Relaxed structures from a DFT study of an adlayer of BH on Ir(111)

They can include metastable forms and reference structures, such as a clean host or a free molecule. Learned potentials proposed many of the starting structures, and made any amorphous part.

A slab (BHIr96), relaxed in rev-vdW-DF2 with the first 64 atoms held:
98
Lattice="10.9144 0 0 -5.4572 9.4522 0 0 0 27.5" pbc="T T F"
Ir 1.364 0.788 6
Ir 4.093 0.788 6
Ir 6.822 0.788 6
Ir 9.55 0.788 6
Ir 0 3.151 6
Ir 2.729 3.151 6
Ir 5.457 3.151 6
Ir 8.186 3.151 6
Ir -1.364 5.514 6
Ir 1.364 5.514 6
Ir 4.093 5.514 6
Ir 6.822 5.514 6
Ir -2.729 7.877 6
Ir 0 7.877 6
Ir 2.729 7.877 6
Ir 5.457 7.877 6
Ir 0 0 8.228
Ir 2.729 0 8.228
Ir 5.457 0 8.228
Ir 8.186 0 8.228
Ir -1.364 2.363 8.228
Ir 1.364 2.363 8.228
Ir 4.093 2.363 8.228
Ir 6.822 2.363 8.228
Ir -2.729 4.726 8.228
Ir 0 4.726 8.228
Ir 2.729 4.726 8.228
Ir 5.457 4.726 8.228
Ir -4.093 7.089 8.228
Ir -1.364 7.089 8.228
Ir 1.364 7.089 8.228
Ir 4.093 7.089 8.228
Ir 0 1.575 10.456
Ir 2.729 1.575 10.456
Ir 5.457 1.575 10.456
Ir 8.186 1.575 10.456
Ir -1.364 3.938 10.456
Ir 1.364 3.938 10.456
Ir 4.093 3.938 10.456
Ir 6.822 3.938 10.456
Ir -2.729 6.301 10.456
Ir 0 6.301 10.456
Ir 2.729 6.301 10.456
Ir 5.457 6.301 10.456
Ir -4.093 8.665 10.456
Ir -1.364 8.665 10.456
Ir 1.364 8.665 10.456
Ir 4.093 8.665 10.456
Ir 1.364 0.788 12.684
Ir 4.093 0.788 12.684
Ir 6.822 0.788 12.684
Ir 9.55 0.788 12.684
Ir 0 3.151 12.684
Ir 2.729 3.151 12.684
Ir 5.457 3.151 12.684
Ir 8.186 3.151 12.684
Ir -1.364 5.514 12.684
Ir 1.364 5.514 12.684
Ir 4.093 5.514 12.684
Ir 6.822 5.514 12.684
Ir -2.729 7.877 12.684
Ir 0 7.877 12.684
Ir 2.729 7.877 12.684
Ir 5.457 7.877 12.684
Ir 8.204 0.003 14.906
Ir 10.911 0.002 14.898
Ir -1.361 2.361 14.906
Ir 1.361 2.365 14.898
Ir 4.097 2.358 14.906
Ir 6.832 2.368 14.898
Ir 0.007 4.709 14.906
Ir 2.731 4.723 14.899
Ir 5.46 4.725 14.902
Ir 8.187 4.715 14.898
Ir -4.087 7.088 14.906
Ir -1.359 7.083 14.898
Ir 1.367 7.088 14.902
Ir 4.097 7.088 14.899
Ir -2.725 9.45 14.898
Ir 0.008 9.451 14.898
Ir 0.071 1.534 17.148
Ir 8.151 1.545 17.146
Ir 2.742 1.566 17.085
Ir 5.475 1.562 17.082
Ir 1.403 3.943 17.081
Ir 4.105 3.93 17.084
Ir 6.806 3.948 17.08
Ir -1.356 3.984 17.146
Ir -2.708 6.292 17.082
Ir 0.012 6.294 17.085
Ir 2.74 6.295 17.082
Ir 5.47 6.296 17.084
Ir 4.108 8.629 17.081
Ir -4.079 8.657 17.085
Ir -1.349 8.655 17.079
Ir 1.376 8.658 17.085
B -1.335 2.346 18.493
H -1.334 2.346 19.697

A slab (BHIr96), relaxed in rev-vdW-DF2 with the first 64 atoms held:
98
Lattice="10.9144 0 0 -5.4572 9.4522 0 0 0 27.5" pbc="T T F"
Ir 1.364 0.788 6
Ir 4.093 0.788 6
Ir 6.822 0.788 6
Ir 9.55 0.788 6
Ir 0 3.151 6
Ir 2.729 3.151 6
Ir 5.457 3.151 6
Ir 8.186 3.151 6
Ir -1.364 5.514 6
Ir 1.364 5.514 6
Ir 4.093 5.514 6
Ir 6.822 5.514 6
Ir -2.729 7.877 6
Ir 0 7.877 6
Ir 2.729 7.877 6
Ir 5.457 7.877 6
Ir 0 0 8.228
Ir 2.729 0 8.228
Ir 5.457 0 8.228
Ir 8.186 0 8.228
Ir -1.364 2.363 8.228
Ir 1.364 2.363 8.228
Ir 4.093 2.363 8.228
Ir 6.822 2.363 8.228
Ir -2.729 4.726 8.228
Ir 0 4.726 8.228
Ir 2.729 4.726 8.228
Ir 5.457 4.726 8.228
Ir -4.093 7.089 8.228
Ir -1.364 7.089 8.228
Ir 1.364 7.089 8.228
Ir 4.093 7.089 8.228
Ir 0 1.575 10.456
Ir 2.729 1.575 10.456
Ir 5.457 1.575 10.456
Ir 8.186 1.575 10.456
Ir -1.364 3.938 10.456
Ir 1.364 3.938 10.456
Ir 4.093 3.938 10.456
Ir 6.822 3.938 10.456
Ir -2.729 6.301 10.456
Ir 0 6.301 10.456
Ir 2.729 6.301 10.456
Ir 5.457 6.301 10.456
Ir -4.093 8.665 10.456
Ir -1.364 8.665 10.456
Ir 1.364 8.665 10.456
Ir 4.093 8.665 10.456
Ir 1.364 0.788 12.684
Ir 4.093 0.788 12.684
Ir 6.822 0.788 12.684
Ir 9.55 0.788 12.684
Ir 0 3.151 12.684
Ir 2.729 3.151 12.684
Ir 5.457 3.151 12.684
Ir 8.186 3.151 12.684
Ir -1.364 5.514 12.684
Ir 1.364 5.514 12.684
Ir 4.093 5.514 12.684
Ir 6.822 5.514 12.684
Ir -2.729 7.877 12.684
Ir 0 7.877 12.684
Ir 2.729 7.877 12.684
Ir 5.457 7.877 12.684
Ir 2.719 0.006 14.873
Ir 8.198 0.001 14.872
Ir -1.36 2.36 14.907
Ir 1.368 2.362 14.906
Ir 4.098 2.353 14.904
Ir 6.826 2.353 14.904
Ir -2.718 4.728 14.904
Ir 0.005 4.715 14.872
Ir 2.727 4.726 14.904
Ir 5.461 4.724 14.895
Ir -4.082 7.09 14.904
Ir -1.35 7.092 14.918
Ir 1.361 7.091 14.918
Ir 4.092 7.09 14.904
Ir -5.454 9.45 14.906
Ir 0.004 9.438 14.918
Ir 0.011 1.569 17.085
Ir 2.745 1.558 17.078
Ir 5.467 1.599 17.088
Ir 8.195 1.557 17.079
Ir -1.344 3.94 17.079
Ir 1.369 3.94 17.078
Ir 4.105 3.93 17.08
Ir 6.839 3.928 17.082
Ir -2.744 6.282 17.088
Ir 2.77 6.278 17.093
Ir 5.471 6.295 17.079
Ir -4.07 8.659 17.078
Ir 4.093 8.66 17.078
Ir 0.016 6.283 17.167
Ir -1.363 8.663 17.173
Ir 1.389 8.66 17.167
B 0.004 7.875 18.581
H 0.01 7.872 19.782

A slab (B4H4Ir96), relaxed in rev-vdW-DF2 with the first 64 atoms held:
104
Lattice="10.9144 0 0 -5.4572 9.4522 0 0 0 27.5" pbc="T T F"
Ir 1.364 0.788 6
Ir 4.093 0.788 6
Ir 6.822 0.788 6
Ir 9.55 0.788 6
Ir 0 3.151 6
Ir 2.729 3.151 6
Ir 5.457 3.151 6
Ir 8.186 3.151 6
Ir -1.364 5.514 6
Ir 1.364 5.514 6
Ir 4.093 5.514 6
Ir 6.822 5.514 6
Ir -2.729 7.877 6
Ir 0 7.877 6
Ir 2.729 7.877 6
Ir 5.457 7.877 6
Ir 0 0 8.228
Ir 2.729 0 8.228
Ir 5.457 0 8.228
Ir 8.186 0 8.228
Ir -1.364 2.363 8.228
Ir 1.364 2.363 8.228
Ir 4.093 2.363 8.228
Ir 6.822 2.363 8.228
Ir -2.729 4.726 8.228
Ir 0 4.726 8.228
Ir 2.729 4.726 8.228
Ir 5.457 4.726 8.228
Ir -4.093 7.089 8.228
Ir -1.364 7.089 8.228
Ir 1.364 7.089 8.228
Ir 4.093 7.089 8.228
Ir 0 1.575 10.456
Ir 2.729 1.575 10.456
Ir 5.457 1.575 10.456
Ir 8.186 1.575 10.456
Ir -1.364 3.938 10.456
Ir 1.364 3.938 10.456
Ir 4.093 3.938 10.456
Ir 6.822 3.938 10.456
Ir -2.729 6.301 10.456
Ir 0 6.301 10.456
Ir 2.729 6.301 10.456
Ir 5.457 6.301 10.456
Ir -4.093 8.665 10.456
Ir -1.364 8.665 10.456
Ir 1.364 8.665 10.456
Ir 4.093 8.665 10.456
Ir 1.364 0.788 12.684
Ir 4.093 0.788 12.684
Ir 6.822 0.788 12.684
Ir 9.55 0.788 12.684
Ir 0 3.151 12.684
Ir 2.729 3.151 12.684
Ir 5.457 3.151 12.684
Ir 8.186 3.151 12.684
Ir -1.364 5.514 12.684
Ir 1.364 5.514 12.684
Ir 4.093 5.514 12.684
Ir 6.822 5.514 12.684
Ir -2.729 7.877 12.684
Ir 0 7.877 12.684
Ir 2.729 7.877 12.684
Ir 5.457 7.877 12.684
Ir -1.361 2.361 14.916
Ir 1.368 2.373 14.889
Ir 4.096 2.361 14.916
Ir 6.825 2.373 14.889
Ir 0.019 4.715 14.899
Ir 2.721 4.718 14.889
Ir 5.476 4.715 14.899
Ir 8.179 4.718 14.889
Ir -4.09 7.088 14.916
Ir -1.361 7.099 14.889
Ir 1.367 7.088 14.916
Ir 4.096 7.1 14.889
Ir -2.71 9.441 14.899
Ir -0.007 9.444 14.889
Ir 2.747 9.441 14.899
Ir 5.45 9.444 14.889
Ir 0.062 1.54 17.147
Ir 2.702 1.546 17.149
Ir 5.519 1.54 17.148
Ir 8.159 1.546 17.149
Ir 1.378 3.931 17.064
Ir 6.835 3.931 17.064
Ir -1.352 3.977 17.149
Ir 4.105 3.976 17.149
Ir -2.667 6.266 17.147
Ir -0.027 6.272 17.149
Ir 2.79 6.266 17.147
Ir 5.431 6.272 17.149
Ir -4.08 8.703 17.149
Ir -1.351 8.657 17.065
Ir 1.377 8.702 17.149
Ir 4.106 8.657 17.064
B -1.339 2.348 18.513
B 4.119 2.347 18.514
B -4.068 7.074 18.514
B 1.389 7.074 18.513
H -1.332 2.348 19.715
H 4.125 2.349 19.716
H -4.061 7.074 19.716
H 1.398 7.073 19.715

A slab (B4H4Ir96), relaxed in rev-vdW-DF2 with the first 64 atoms held:
104
Lattice="10.9144 0 0 -5.4572 9.4522 0 0 0 27.5" pbc="T T F"
Ir 1.364 0.788 6
Ir 4.093 0.788 6
Ir 6.822 0.788 6
Ir 9.55 0.788 6
Ir 0 3.151 6
Ir 2.729 3.151 6
Ir 5.457 3.151 6
Ir 8.186 3.151 6
Ir -1.364 5.514 6
Ir 1.364 5.514 6
Ir 4.093 5.514 6
Ir 6.822 5.514 6
Ir -2.729 7.877 6
Ir 0 7.877 6
Ir 2.729 7.877 6
Ir 5.457 7.877 6
Ir 0 0 8.228
Ir 2.729 0 8.228
Ir 5.457 0 8.228
Ir 8.186 0 8.228
Ir -1.364 2.363 8.228
Ir 1.364 2.363 8.228
Ir 4.093 2.363 8.228
Ir 6.822 2.363 8.228
Ir -2.729 4.726 8.228
Ir 0 4.726 8.228
Ir 2.729 4.726 8.228
Ir 5.457 4.726 8.228
Ir -4.093 7.089 8.228
Ir -1.364 7.089 8.228
Ir 1.364 7.089 8.228
Ir 4.093 7.089 8.228
Ir 0 1.575 10.456
Ir 2.729 1.575 10.456
Ir 5.457 1.575 10.456
Ir 8.186 1.575 10.456
Ir -1.364 3.938 10.456
Ir 1.364 3.938 10.456
Ir 4.093 3.938 10.456
Ir 6.822 3.938 10.456
Ir -2.729 6.301 10.456
Ir 0 6.301 10.456
Ir 2.729 6.301 10.456
Ir 5.457 6.301 10.456
Ir -4.093 8.665 10.456
Ir -1.364 8.665 10.456
Ir 1.364 8.665 10.456
Ir 4.093 8.665 10.456
Ir 1.364 0.788 12.684
Ir 4.093 0.788 12.684
Ir 6.822 0.788 12.684
Ir 9.55 0.788 12.684
Ir 0 3.151 12.684
Ir 2.729 3.151 12.684
Ir 5.457 3.151 12.684
Ir 8.186 3.151 12.684
Ir -1.364 5.514 12.684
Ir 1.364 5.514 12.684
Ir 4.093 5.514 12.684
Ir 6.822 5.514 12.684
Ir -2.729 7.877 12.684
Ir 0 7.877 12.684
Ir 2.729 7.877 12.684
Ir 5.457 7.877 12.684
Ir 0.009 0.003 14.891
Ir 4.116 2.348 14.893
Ir -1.35 2.367 14.896
Ir 1.36 2.356 14.902
Ir 6.814 2.364 14.893
Ir -2.719 4.74 14.89
Ir 0 4.726 14.913
Ir 2.731 4.738 14.883
Ir 5.46 4.724 14.908
Ir -4.071 7.082 14.896
Ir -1.371 7.082 14.906
Ir 1.357 7.078 14.893
Ir 4.09 7.075 14.894
Ir -2.728 9.444 14.913
Ir -0.004 9.44 14.893
Ir 2.726 9.447 14.908
Ir 5.487 1.546 17.067
Ir -0.017 1.555 17.073
Ir 2.74 1.613 17.147
Ir 8.19 1.568 17.083
Ir -1.391 3.886 17.145
Ir 1.422 3.905 17.149
Ir 4.061 3.906 17.139
Ir 6.879 3.897 17.147
Ir -2.751 6.278 17.132
Ir 2.728 6.316 17.07
Ir 5.46 6.343 17.145
Ir -4.15 8.65 17.147
Ir 4.103 8.649 17.081
Ir 1.387 8.661 17.078
Ir 0.037 6.298 17.214
Ir -1.332 8.67 17.215
B 5.475 4.713 18.501
B 2.683 0.036 18.55
B 0.031 4.632 18.553
B -1.377 7.058 18.59
H 2.571 0.047 19.746
H -0.017 4.53 19.749
H 5.481 4.715 19.703
H -1.541 6.966 19.775

A slab (B4H4Ir96), relaxed in rev-vdW-DF2 with the first 64 atoms held:
104
Lattice="10.9144 0 0 -5.4572 9.4522 0 0 0 27.5" pbc="T T F"
Ir 1.364 0.788 6
Ir 4.093 0.788 6
Ir 6.822 0.788 6
Ir 9.55 0.788 6
Ir 0 3.151 6
Ir 2.729 3.151 6
Ir 5.457 3.151 6
Ir 8.186 3.151 6
Ir -1.364 5.514 6
Ir 1.364 5.514 6
Ir 4.093 5.514 6
Ir 6.822 5.514 6
Ir -2.729 7.877 6
Ir 0 7.877 6
Ir 2.729 7.877 6
Ir 5.457 7.877 6
Ir 0 0 8.228
Ir 2.729 0 8.228
Ir 5.457 0 8.228
Ir 8.186 0 8.228
Ir -1.364 2.363 8.228
Ir 1.364 2.363 8.228
Ir 4.093 2.363 8.228
Ir 6.822 2.363 8.228
Ir -2.729 4.726 8.228
Ir 0 4.726 8.228
Ir 2.729 4.726 8.228
Ir 5.457 4.726 8.228
Ir -4.093 7.089 8.228
Ir -1.364 7.089 8.228
Ir 1.364 7.089 8.228
Ir 4.093 7.089 8.228
Ir 0 1.575 10.456
Ir 2.729 1.575 10.456
Ir 5.457 1.575 10.456
Ir 8.186 1.575 10.456
Ir -1.364 3.938 10.456
Ir 1.364 3.938 10.456
Ir 4.093 3.938 10.456
Ir 6.822 3.938 10.456
Ir -2.729 6.301 10.456
Ir 0 6.301 10.456
Ir 2.729 6.301 10.456
Ir 5.457 6.301 10.456
Ir -4.093 8.665 10.456
Ir -1.364 8.665 10.456
Ir 1.364 8.665 10.456
Ir 4.093 8.665 10.456
Ir 1.364 0.788 12.684
Ir 4.093 0.788 12.684
Ir 6.822 0.788 12.684
Ir 9.55 0.788 12.684
Ir 0 3.151 12.684
Ir 2.729 3.151 12.684
Ir 5.457 3.151 12.684
Ir 8.186 3.151 12.684
Ir -1.364 5.514 12.684
Ir 1.364 5.514 12.684
Ir 4.093 5.514 12.684
Ir 6.822 5.514 12.684
Ir -2.729 7.877 12.684
Ir 0 7.877 12.684
Ir 2.729 7.877 12.684
Ir 5.457 7.877 12.684
Ir 5.46 0.004 14.885
Ir -1.34 2.349 14.91
Ir 1.367 2.367 14.885
Ir 4.095 2.362 14.905
Ir 6.819 2.359 14.885
Ir -2.726 4.73 14.885
Ir 0.002 4.725 14.905
Ir 2.727 4.722 14.885
Ir 5.482 4.712 14.91
Ir -4.091 7.088 14.905
Ir -1.366 7.085 14.885
Ir 1.389 7.075 14.91
Ir 4.096 7.093 14.885
Ir -2.704 9.438 14.91
Ir 5.455 9.448 14.885
Ir 2.73 9.451 14.905
Ir 0.046 1.549 17.069
Ir 5.498 1.552 17.14
Ir 1.405 3.915 17.141
Ir 6.868 3.912 17.069
Ir -2.688 6.278 17.14
Ir 2.775 6.275 17.069
Ir -1.318 8.638 17.069
Ir 4.133 8.641 17.141
Ir 2.699 1.55 17.152
Ir 8.193 1.614 17.152
Ir -1.394 3.913 17.152
Ir 4.1 3.977 17.152
Ir 0.007 6.34 17.151
Ir 5.428 6.276 17.152
Ir 1.335 8.639 17.151
Ir -4.085 8.703 17.152
B 4.116 2.35 18.515
B 0.024 4.712 18.515
B -4.072 7.076 18.515
B 2.752 9.439 18.516
H 4.126 2.344 19.718
H 0.033 4.707 19.718
H -4.06 7.07 19.718
H 2.761 9.433 19.718

A slab (B4H4Ir96), relaxed in rev-vdW-DF2 with the first 64 atoms held:
104
Lattice="10.9144 0 0 -5.4572 9.4522 0 0 0 27.5" pbc="T T F"
Ir 1.364 0.788 6
Ir 4.093 0.788 6
Ir 6.822 0.788 6
Ir 9.55 0.788 6
Ir 0 3.151 6
Ir 2.729 3.151 6
Ir 5.457 3.151 6
Ir 8.186 3.151 6
Ir -1.364 5.514 6
Ir 1.364 5.514 6
Ir 4.093 5.514 6
Ir 6.822 5.514 6
Ir -2.729 7.877 6
Ir 0 7.877 6
Ir 2.729 7.877 6
Ir 5.457 7.877 6
Ir 0 0 8.228
Ir 2.729 0 8.228
Ir 5.457 0 8.228
Ir 8.186 0 8.228
Ir -1.364 2.363 8.228
Ir 1.364 2.363 8.228
Ir 4.093 2.363 8.228
Ir 6.822 2.363 8.228
Ir -2.729 4.726 8.228
Ir 0 4.726 8.228
Ir 2.729 4.726 8.228
Ir 5.457 4.726 8.228
Ir -4.093 7.089 8.228
Ir -1.364 7.089 8.228
Ir 1.364 7.089 8.228
Ir 4.093 7.089 8.228
Ir 0 1.575 10.456
Ir 2.729 1.575 10.456
Ir 5.457 1.575 10.456
Ir 8.186 1.575 10.456
Ir -1.364 3.938 10.456
Ir 1.364 3.938 10.456
Ir 4.093 3.938 10.456
Ir 6.822 3.938 10.456
Ir -2.729 6.301 10.456
Ir 0 6.301 10.456
Ir 2.729 6.301 10.456
Ir 5.457 6.301 10.456
Ir -4.093 8.665 10.456
Ir -1.364 8.665 10.456
Ir 1.364 8.665 10.456
Ir 4.093 8.665 10.456
Ir 1.364 0.788 12.684
Ir 4.093 0.788 12.684
Ir 6.822 0.788 12.684
Ir 9.55 0.788 12.684
Ir 0 3.151 12.684
Ir 2.729 3.151 12.684
Ir 5.457 3.151 12.684
Ir 8.186 3.151 12.684
Ir -1.364 5.514 12.684
Ir 1.364 5.514 12.684
Ir 4.093 5.514 12.684
Ir 6.822 5.514 12.684
Ir -2.729 7.877 12.684
Ir 0 7.877 12.684
Ir 2.729 7.877 12.684
Ir 5.457 7.877 12.684
Ir 8.202 0 14.896
Ir -1.36 2.367 14.904
Ir 1.375 2.369 14.882
Ir 4.087 2.364 14.897
Ir 6.838 2.373 14.886
Ir 0 4.726 14.894
Ir 2.729 4.721 14.906
Ir 5.466 4.741 14.892
Ir 8.179 4.717 14.909
Ir -1.369 7.075 14.894
Ir 1.355 7.073 14.899
Ir 4.103 7.081 14.897
Ir 6.823 7.08 14.911
Ir -2.722 9.437 14.889
Ir 5.447 9.446 14.908
Ir 0.003 9.451 14.901
Ir 2.736 1.536 17.074
Ir 8.149 1.522 17.142
Ir 5.468 1.569 17.081
Ir 1.353 3.917 17.133
Ir 4.149 3.898 17.148
Ir 6.782 3.902 17.14
Ir -0.006 6.31 17.072
Ir 2.728 6.344 17.147
Ir 5.426 6.296 17.142
Ir 4.071 8.647 17.075
Ir -4.081 8.703 17.149
Ir -1.333 8.664 17.073
Ir 1.371 8.655 17.081
Ir 0.065 1.548 17.153
Ir -1.33 3.929 17.209
Ir -2.695 6.305 17.211
B 9.574 2.261 18.546
B 2.755 4.723 18.505
B 8.168 4.688 18.588
B 6.793 7.131 18.552
H 9.523 2.153 19.741
H 2.752 4.723 19.708
H 6.673 7.14 19.747
H 8.018 4.605 19.775

A slab (B8H8Ir96), relaxed in rev-vdW-DF2 with the first 64 atoms held:
112
Lattice="10.9144 0 0 -5.4572 9.4522 0 0 0 27.5" pbc="T T F"
Ir 1.364 0.788 6
Ir 4.093 0.788 6
Ir 6.822 0.788 6
Ir 9.55 0.788 6
Ir 0 3.151 6
Ir 2.729 3.151 6
Ir 5.457 3.151 6
Ir 8.186 3.151 6
Ir -1.364 5.514 6
Ir 1.364 5.514 6
Ir 4.093 5.514 6
Ir 6.822 5.514 6
Ir -2.729 7.877 6
Ir 0 7.877 6
Ir 2.729 7.877 6
Ir 5.457 7.877 6
Ir 0 0 8.228
Ir 2.729 0 8.228
Ir 5.457 0 8.228
Ir 8.186 0 8.228
Ir -1.364 2.363 8.228
Ir 1.364 2.363 8.228
Ir 4.093 2.363 8.228
Ir 6.822 2.363 8.228
Ir -2.729 4.726 8.228
Ir 0 4.726 8.228
Ir 2.729 4.726 8.228
Ir 5.457 4.726 8.228
Ir -4.093 7.089 8.228
Ir -1.364 7.089 8.228
Ir 1.364 7.089 8.228
Ir 4.093 7.089 8.228
Ir 0 1.575 10.456
Ir 2.729 1.575 10.456
Ir 5.457 1.575 10.456
Ir 8.186 1.575 10.456
Ir -1.364 3.938 10.456
Ir 1.364 3.938 10.456
Ir 4.093 3.938 10.456
Ir 6.822 3.938 10.456
Ir -2.729 6.301 10.456
Ir 0 6.301 10.456
Ir 2.729 6.301 10.456
Ir 5.457 6.301 10.456
Ir -4.093 8.665 10.456
Ir -1.364 8.665 10.456
Ir 1.364 8.665 10.456
Ir 4.093 8.665 10.456
Ir 1.364 0.788 12.684
Ir 4.093 0.788 12.684
Ir 6.822 0.788 12.684
Ir 9.55 0.788 12.684
Ir 0 3.151 12.684
Ir 2.729 3.151 12.684
Ir 5.457 3.151 12.684
Ir 8.186 3.151 12.684
Ir -1.364 5.514 12.684
Ir 1.364 5.514 12.684
Ir 4.093 5.514 12.684
Ir 6.822 5.514 12.684
Ir -2.729 7.877 12.684
Ir 0 7.877 12.684
Ir 2.729 7.877 12.684
Ir 5.457 7.877 12.684
Ir 5.459 0.002 14.894
Ir -1.348 2.356 14.886
Ir 1.348 2.354 14.885
Ir 4.113 2.353 14.887
Ir 6.824 2.362 14.902
Ir -2.725 4.74 14.892
Ir -0.006 4.732 14.898
Ir 2.739 4.739 14.874
Ir 5.465 4.738 14.913
Ir -4.087 7.087 14.906
Ir -1.372 7.078 14.9
Ir 1.376 7.089 14.892
Ir 4.089 7.086 14.905
Ir -2.732 9.436 14.908
Ir 2.725 9.446 14.917
Ir 5.458 9.443 14.894
Ir 0.005 1.566 17.058
Ir 2.73 1.615 17.142
Ir 5.459 1.573 17.058
Ir 8.197 1.602 17.142
Ir 1.416 3.913 17.146
Ir 4.066 3.891 17.138
Ir 2.709 6.279 17.122
Ir 1.328 8.659 17.138
Ir -1.347 3.889 17.203
Ir 6.836 3.896 17.203
Ir 0.043 6.309 17.204
Ir -4.112 8.683 17.2
Ir -1.324 8.677 17.209
Ir 4.099 8.683 17.213
Ir -2.716 6.292 17.263
Ir 5.445 6.301 17.262
B 2.74 0.081 18.592
B 8.125 0.051 18.565
B 5.415 4.598 18.61
B 0.092 4.671 18.596
B 3.993 7.098 18.617
B 8.209 4.621 18.66
B -4.094 7.138 18.68
B -1.266 7.128 18.66
H 8.006 0.076 19.759
H 2.742 0.153 19.789
H 5.329 4.538 19.803
H 0.143 4.639 19.794
H 3.836 7.044 19.804
H 8.211 4.625 19.856
H -1.265 7.125 19.856
H -4.085 7.171 19.875

A slab (B8H8Ir96), relaxed in rev-vdW-DF2 with the first 64 atoms held:
112
Lattice="10.9144 0 0 -5.4572 9.4522 0 0 0 27.5" pbc="T T F"
Ir 1.364 0.788 6
Ir 4.093 0.788 6
Ir 6.822 0.788 6
Ir 9.55 0.788 6
Ir 0 3.151 6
Ir 2.729 3.151 6
Ir 5.457 3.151 6
Ir 8.186 3.151 6
Ir -1.364 5.514 6
Ir 1.364 5.514 6
Ir 4.093 5.514 6
Ir 6.822 5.514 6
Ir -2.729 7.877 6
Ir 0 7.877 6
Ir 2.729 7.877 6
Ir 5.457 7.877 6
Ir 0 0 8.228
Ir 2.729 0 8.228
Ir 5.457 0 8.228
Ir 8.186 0 8.228
Ir -1.364 2.363 8.228
Ir 1.364 2.363 8.228
Ir 4.093 2.363 8.228
Ir 6.822 2.363 8.228
Ir -2.729 4.726 8.228
Ir 0 4.726 8.228
Ir 2.729 4.726 8.228
Ir 5.457 4.726 8.228
Ir -4.093 7.089 8.228
Ir -1.364 7.089 8.228
Ir 1.364 7.089 8.228
Ir 4.093 7.089 8.228
Ir 0 1.575 10.456
Ir 2.729 1.575 10.456
Ir 5.457 1.575 10.456
Ir 8.186 1.575 10.456
Ir -1.364 3.938 10.456
Ir 1.364 3.938 10.456
Ir 4.093 3.938 10.456
Ir 6.822 3.938 10.456
Ir -2.729 6.301 10.456
Ir 0 6.301 10.456
Ir 2.729 6.301 10.456
Ir 5.457 6.301 10.456
Ir -4.093 8.665 10.456
Ir -1.364 8.665 10.456
Ir 1.364 8.665 10.456
Ir 4.093 8.665 10.456
Ir 1.364 0.788 12.684
Ir 4.093 0.788 12.684
Ir 6.822 0.788 12.684
Ir 9.55 0.788 12.684
Ir 0 3.151 12.684
Ir 2.729 3.151 12.684
Ir 5.457 3.151 12.684
Ir 8.186 3.151 12.684
Ir -1.364 5.514 12.684
Ir 1.364 5.514 12.684
Ir 4.093 5.514 12.684
Ir 6.822 5.514 12.684
Ir -2.729 7.877 12.684
Ir 0 7.877 12.684
Ir 2.729 7.877 12.684
Ir 5.457 7.877 12.684
Ir 2.735 0.003 14.888
Ir 6.807 2.349 14.899
Ir 9.543 2.347 14.89
Ir 1.371 2.366 14.887
Ir 4.095 2.359 14.916
Ir 0.006 4.729 14.888
Ir 2.731 4.722 14.916
Ir 5.442 4.712 14.898
Ir 8.179 4.71 14.89
Ir -1.358 7.092 14.887
Ir 1.367 7.085 14.916
Ir 4.078 7.075 14.899
Ir 6.814 7.073 14.89
Ir 0.002 9.448 14.916
Ir 2.714 9.438 14.898
Ir 5.45 9.436 14.89
Ir 2.677 1.535 17.148
Ir 0.017 1.569 17.071
Ir -1.347 3.932 17.072
Ir 1.312 3.898 17.148
Ir -2.712 6.295 17.071
Ir -0.052 6.261 17.148
Ir -1.416 8.624 17.148
Ir -4.076 8.658 17.072
Ir 8.237 1.573 17.205
Ir 6.873 3.936 17.205
Ir 5.509 6.299 17.205
Ir 4.144 8.662 17.205
Ir 5.452 1.556 17.253
Ir 4.088 3.919 17.253
Ir 2.723 6.282 17.253
Ir 1.359 8.645 17.253
B 3.997 2.288 18.634
B 2.633 4.651 18.634
B 1.269 7.014 18.634
B -0.096 9.377 18.634
B 8.28 0.02 18.654
B 6.916 2.384 18.654
B 5.552 4.746 18.654
B 4.188 7.11 18.654
H 3.87 2.214 19.822
H 2.506 4.577 19.822
H 1.141 6.94 19.822
H -0.223 9.303 19.822
H 8.268 0.008 19.85
H 6.904 2.371 19.851
H 5.54 4.734 19.85
H 4.176 7.097 19.851
